Relaxed structures: Ge/Si0.34375Ge0.65625 on Si0.5Ge0.5(001)

Each layer is strained to the substrate's lattice, and an alloy is one quasirandom cell.

A superlattice of the two layers (Ge81Si15), relaxed in r2SCAN:
96
Lattice="7.8362 0 0 0 7.8362 0 0 0 33.9577" pbc="T T T"
Ge 7.83 0.017 0.708
Ge 3.918 3.926 0.739
Ge 7.835 3.9 0.719
Ge 3.924 7.826 0.733
Ge 1.955 3.919 2.16
Ge 5.88 3.92 2.162
Ge 1.953 7.834 2.152
Ge 5.883 7.834 2.162
Ge 1.958 1.958 3.587
Ge 5.878 1.959 3.59
Ge 1.955 5.878 3.589
Ge 5.882 5.876 3.593
Ge 0.001 1.958 5.021
Ge 3.918 1.958 5.019
Ge 0.001 5.878 5.025
Ge 3.918 5.878 5.018
Ge 0 0 6.455
Ge 3.918 -0.001 6.452
Ge 0.001 3.917 6.453
Ge 3.918 3.918 6.451
Ge 1.96 0 7.885
Ge 5.877 0 7.885
Ge 1.96 3.918 7.885
Ge 5.877 3.918 7.885
Ge 1.959 1.959 9.316
Ge 5.877 1.958 9.317
Ge 1.959 5.877 9.317
Ge 5.877 5.878 9.318
Ge 0.001 1.958 10.749
Ge 3.917 1.958 10.748
Ge 0.001 5.878 10.75
Ge 3.917 5.878 10.749
Ge 0.002 0.001 12.185
Ge 3.917 0.001 12.183
Ge 0 3.918 12.181
Ge 3.918 3.917 12.178
Ge 1.96 0.002 13.622
Ge 5.876 0.002 13.612
Ge 1.961 3.916 13.61
Ge 5.876 3.916 13.61
Ge 5.876 1.961 15.045
Ge 1.962 5.87 15.045
Ge 5.874 5.875 15.037
Ge 1.96 1.967 15.054
Ge 3.923 1.965 16.487
Ge 7.832 1.967 16.481
Ge 3.923 5.871 16.48
Ge 7.832 5.869 16.465
Ge 3.945 3.92 17.933
Ge 7.811 3.926 17.922
Ge 3.92 7.835 17.907
Ge 7.834 7.829 17.886
Ge 1.955 3.938 19.341
Si 5.883 3.938 19.332
Ge 1.948 7.815 19.323
Ge 5.888 7.816 19.331
Ge 1.927 1.95 20.749
Ge 5.91 1.988 20.725
Si 1.954 5.885 20.714
Si 5.884 5.851 20.692
Ge 3.924 1.935 22.132
Ge 3.923 5.901 22.066
Ge 7.833 5.874 22.092
Si 7.832 1.961 22.155
Si 7.808 0.007 23.477
Si 0.024 3.91 23.482
Ge 3.892 3.936 23.504
Si 3.947 7.818 23.497
Ge 1.955 7.809 24.842
Si 5.882 7.808 24.841
Si 1.928 3.946 24.864
Ge 5.908 3.945 24.865
Ge 5.88 1.927 26.231
Ge 1.954 1.987 26.237
Si 1.95 5.853 26.23
Si 5.885 5.906 26.224
Ge 3.921 5.873 27.598
Ge 7.832 5.879 27.606
Ge 3.921 1.965 27.661
Ge 7.831 1.959 27.668
Ge 3.95 3.935 29.079
Ge 7.803 3.939 29.074
Ge 0.005 7.818 29.058
Ge 3.912 7.821 29.056
Ge 1.956 3.947 30.48
Si 5.88 3.948 30.487
Ge 1.955 7.806 30.491
Ge 5.881 7.808 30.48
Ge 1.93 1.962 31.891
Ge 5.906 1.986 31.866
Si 1.959 5.873 31.878
Si 5.877 5.853 31.855
Ge 3.923 5.873 33.24
Ge 7.831 5.871 33.241
Ge 3.923 1.963 33.281
Si 7.831 1.964 33.284
